Relaxed structures: Fm-3m MgS(100) on F-43m BAs(110)

6 cells of MgS(100) on 5 of BAs(110), with [01-3] along [1-11]; the film is strained by +3.2% and −2.7% in the plane and +0.1% along its normal. The learned potential PET-MAD placed the film on the substrate, for up to three pairs of terminations. DFT then relaxed up to 6 Å on each side of the interface, with the rest of the substrate held and the rest of the film rigid, and the same atoms of each slab alone.

The interface (70 As, 70 B, 42 Mg and 42 S atoms), relaxed in r2SCAN+rVV10:
224
Lattice="-6.7606 4.7805 0 -3.3803 -9.5609 0 0 0 56" pbc="T T F"
As -3.384 -8.444 7.587
As -6.764 -3.664 7.587
As -3.384 -3.664 7.587
As -6.764 1.116 7.587
As -3.384 1.116 7.587
B -5.073 -7.442 8.114
B -8.454 -2.662 8.114
B -5.073 -2.662 8.114
B -1.693 -2.662 8.114
B -5.073 2.119 8.114
As -8.451 -5.95 9.429
As -5.071 -5.95 9.429
B -6.762 -4.785 9.413
B -3.381 -4.785 9.413
As -8.451 -1.169 9.429
As -5.071 -1.169 9.429
As -1.69 -1.169 9.429
B -6.762 -0.005 9.413
B -3.381 -0.005 9.413
B -0.001 -0.005 9.413
As -3.378 -8.373 11.115
B -5.068 -7.178 11.132
As -6.758 -3.592 11.115
As -3.378 -3.592 11.115
B -8.448 -2.397 11.132
B -5.068 -2.397 11.132
B -1.688 -2.397 11.132
As -6.758 1.188 11.115
As -3.378 1.188 11.115
B -5.068 2.383 11.132
As -5.07 -5.976 12.807
B -6.761 -4.781 12.807
B -3.38 -4.781 12.807
As -8.451 -1.195 12.807
As -5.07 -1.195 12.807
As -1.69 -1.195 12.807
B -6.761 0 12.807
B -3.38 0 12.807
B 0 0 12.807
As -5.07 3.585 12.807
As -3.38 -8.366 14.497
B -5.07 -7.171 14.497
As -6.761 -3.585 14.497
As -3.38 -3.585 14.497
B -8.451 -2.39 14.497
B -5.07 -2.39 14.497
B -1.69 -2.39 14.497
As -6.761 1.195 14.497
As -3.38 1.195 14.497
B -5.07 2.39 14.497
As -5.07 -5.976 16.187
B -6.761 -4.781 16.187
B -3.38 -4.781 16.187
As -8.451 -1.195 16.187
As -5.07 -1.195 16.187
As -1.69 -1.195 16.187
B -6.761 0 16.187
B -3.38 0 16.187
B 0 0 16.187
As -5.07 3.585 16.187
As -3.38 -8.366 17.877
B -5.07 -7.171 17.877
As -6.761 -3.585 17.877
As -3.38 -3.585 17.877
B -8.451 -2.39 17.877
B -5.07 -2.39 17.877
B -1.69 -2.39 17.877
As -6.761 1.195 17.877
As -3.38 1.195 17.877
B -5.07 2.39 17.877
As -5.07 -5.976 19.568
B -6.761 -4.781 19.568
B -3.38 -4.781 19.568
As -8.451 -1.195 19.568
As -5.07 -1.195 19.568
As -1.69 -1.195 19.568
B -6.761 0 19.568
B -3.38 0 19.568
B 0 0 19.568
As -5.07 3.585 19.568
As -3.38 -8.366 21.258
B -5.07 -7.171 21.258
As -6.761 -3.585 21.258
As -3.38 -3.585 21.258
B -8.451 -2.39 21.258
B -5.07 -2.39 21.258
B -1.69 -2.39 21.258
As -6.761 1.195 21.258
As -3.38 1.195 21.258
B -5.07 2.39 21.258
As -5.07 -5.976 22.948
B -6.761 -4.781 22.948
B -3.38 -4.781 22.948
As -8.451 -1.195 22.948
As -5.07 -1.195 22.948
As -1.69 -1.195 22.948
B -6.761 0 22.948
B -3.38 0 22.948
B 0 0 22.948
As -5.07 3.585 22.948
As -3.38 -8.366 24.638
B -5.07 -7.171 24.638
As -6.761 -3.585 24.638
As -3.38 -3.585 24.638
B -8.451 -2.39 24.638
B -5.07 -2.39 24.638
B -1.69 -2.39 24.638
As -6.761 1.195 24.638
As -3.38 1.195 24.638
B -5.07 2.39 24.638
As -5.08 -5.984 26.331
B -6.767 -4.796 26.303
B -3.387 -4.787 26.312
As -8.453 -1.183 26.313
As -5.059 -1.193 26.331
As -1.689 -1.207 26.341
B -6.755 -0.013 26.307
As -5.069 3.568 26.322
B -6.761 4.76 26.307
B -3.372 -0.001 26.363
As -3.385 -8.322 27.986
B -5.094 -7.189 28.009
As -3.379 -3.556 28.02
As -6.766 -3.535 27.976
B -8.462 -2.384 27.968
B -5.076 -2.382 28.014
B -1.668 -2.398 28.041
As -6.751 1.193 28.02
B -5.049 2.354 27.985
As -3.381 1.165 28.109
B -3.395 -5.067 29.323
B -6.781 -5.037 29.257
B -6.746 4.528 29.282
B -6.768 -0.306 29.36
As -5.112 -6.034 29.8
As -8.475 -1.318 29.823
As -5.065 -1.31 29.825
As -1.645 -1.237 29.807
B -3.389 -0.054 29.826
As -5.065 3.513 29.75
S -3.522 0.556 31.732
Mg -6.241 -6.707 32.584
Mg -4.784 -1.95 32.583
Mg -1.252 -0.379 32.742
S -3.732 -7.522 32.829
S -5.624 -4.311 32.79
S -2.314 -2.763 32.864
S -7.183 -1.047 32.919
S -5.577 3.591 32.925
Mg -2.993 -5.154 32.989
Mg -8.076 -3.515 32.967
Mg -6.663 1.37 32.977
S -6.412 -6.781 35.314
Mg -3.885 -7.534 35.383
Mg -5.578 -4.328 35.361
Mg -2.265 -2.72 35.413
S -4.714 -1.88 35.367
Mg -7.223 -1.13 35.44
S -1.41 -0.34 35.378
Mg -5.544 3.641 35.417
S -3.059 -5.13 35.491
S -8.081 -3.526 35.488
S -6.378 1.258 35.469
Mg -3.869 0.454 35.591
S -3.881 -7.512 38.034
Mg -6.417 -6.715 38.034
Mg -3.037 -5.122 38.034
S -5.572 -4.325 38.034
Mg -8.107 -3.528 38.034
S -2.191 -2.731 38.034
Mg -4.727 -1.935 38.034
S -7.262 -1.138 38.034
Mg -1.346 -0.341 38.034
S -3.881 0.456 38.034
Mg -6.417 1.252 38.034
S -5.572 3.643 38.034
Mg -3.881 -7.512 40.627
S -6.417 -6.715 40.627
S -3.037 -5.122 40.627
Mg -5.572 -4.325 40.627
S -8.107 -3.528 40.627
Mg -2.191 -2.731 40.627
S -4.727 -1.935 40.627
Mg -7.262 -1.138 40.627
S -1.346 -0.341 40.627
Mg -3.881 0.456 40.627
S -6.417 1.252 40.627
Mg -5.572 3.643 40.627
S -3.881 -7.512 43.221
Mg -6.417 -6.715 43.221
Mg -3.037 -5.122 43.221
S -5.572 -4.325 43.221
Mg -8.107 -3.528 43.221
S -2.191 -2.731 43.221
Mg -4.727 -1.935 43.221
S -7.262 -1.138 43.221
Mg -1.346 -0.341 43.221
S -3.881 0.456 43.221
Mg -6.417 1.252 43.221
S -5.572 3.643 43.221
S -6.417 -6.718 45.783
S -3.037 -5.125 45.783
S -8.107 -3.531 45.783
S -4.727 -1.938 45.783
S -1.346 -0.344 45.783
S -6.417 1.249 45.783
Mg -3.878 -7.515 45.862
Mg -5.568 -4.328 45.862
Mg -2.188 -2.734 45.862
Mg -7.258 -1.141 45.862
Mg -3.878 0.452 45.862
Mg -5.568 3.639 45.862
Mg -6.417 -6.718 48.287
Mg -3.036 -5.124 48.287
Mg -8.107 -3.531 48.287
Mg -4.727 -1.937 48.287
Mg -1.346 -0.344 48.287
Mg -6.417 1.249 48.287
S -3.881 -7.516 48.472
S -5.571 -4.329 48.472
S -2.191 -2.736 48.472
S -7.261 -1.142 48.472
S -3.881 0.451 48.472
S -5.571 3.638 48.472

The strained slab of Fm-3m MgS(100) alone (42 Mg and 42 S atoms), relaxed in r2SCAN+rVV10:
84
Lattice="-6.7606 4.7805 0 -3.3803 -9.5609 0 0 0 28.8" pbc="T T F"
S -3.877 -7.513 6.544
S -5.567 -4.326 6.544
S -2.187 -2.733 6.544
S -7.258 -1.139 6.544
S -3.877 0.454 6.544
S -5.567 3.642 6.544
Mg -6.413 -6.716 6.732
Mg -3.033 -5.123 6.732
Mg -8.103 -3.529 6.732
Mg -4.723 -1.936 6.732
Mg -1.343 -0.342 6.732
Mg -6.413 1.252 6.732
Mg -3.877 -7.513 9.167
S -6.412 -6.716 9.232
S -3.032 -5.122 9.232
Mg -5.567 -4.326 9.167
S -8.103 -3.529 9.232
Mg -2.187 -2.732 9.167
S -4.722 -1.935 9.232
Mg -7.258 -1.139 9.168
S -1.342 -0.342 9.232
Mg -3.877 0.455 9.167
S -6.412 1.252 9.232
Mg -5.567 3.642 9.168
S -3.877 -7.511 11.807
Mg -6.413 -6.715 11.807
Mg -3.032 -5.121 11.807
S -5.567 -4.324 11.807
Mg -8.103 -3.528 11.807
S -2.187 -2.731 11.807
Mg -4.722 -1.934 11.807
S -7.258 -1.137 11.807
Mg -1.342 -0.341 11.807
S -3.877 0.456 11.807
Mg -6.413 1.253 11.807
S -5.567 3.643 11.807
Mg -3.877 -7.511 14.4
S -6.413 -6.715 14.4
S -3.032 -5.121 14.4
Mg -5.567 -4.324 14.4
S -8.103 -3.528 14.4
Mg -2.187 -2.731 14.4
S -4.722 -1.934 14.4
Mg -7.258 -1.137 14.4
S -1.342 -0.341 14.4
Mg -3.877 0.456 14.4
S -6.413 1.253 14.4
Mg -5.567 3.643 14.4
S -3.877 -7.511 16.994
Mg -6.413 -6.715 16.994
Mg -3.032 -5.121 16.994
S -5.567 -4.324 16.994
Mg -8.103 -3.528 16.994
S -2.187 -2.731 16.994
Mg -4.722 -1.934 16.994
S -7.258 -1.137 16.994
Mg -1.342 -0.341 16.994
S -3.877 0.456 16.994
Mg -6.413 1.253 16.994
S -5.567 3.643 16.994
Mg -3.874 -7.514 19.635
S -6.413 -6.717 19.556
S -3.032 -5.124 19.556
Mg -5.564 -4.327 19.635
S -8.103 -3.53 19.556
Mg -2.184 -2.734 19.635
S -4.722 -1.937 19.556
Mg -7.254 -1.14 19.635
S -1.342 -0.343 19.556
Mg -3.874 0.453 19.635
S -6.413 1.25 19.556
Mg -5.564 3.64 19.635
Mg -6.413 -6.717 22.06
Mg -3.032 -5.124 22.06
Mg -8.103 -3.53 22.06
Mg -4.722 -1.937 22.06
Mg -1.342 -0.343 22.06
Mg -6.412 1.25 22.06
S -3.877 -7.516 22.245
S -5.567 -4.329 22.245
S -2.187 -2.735 22.245
S -7.257 -1.142 22.245
S -3.877 0.452 22.245
S -5.567 3.639 22.245
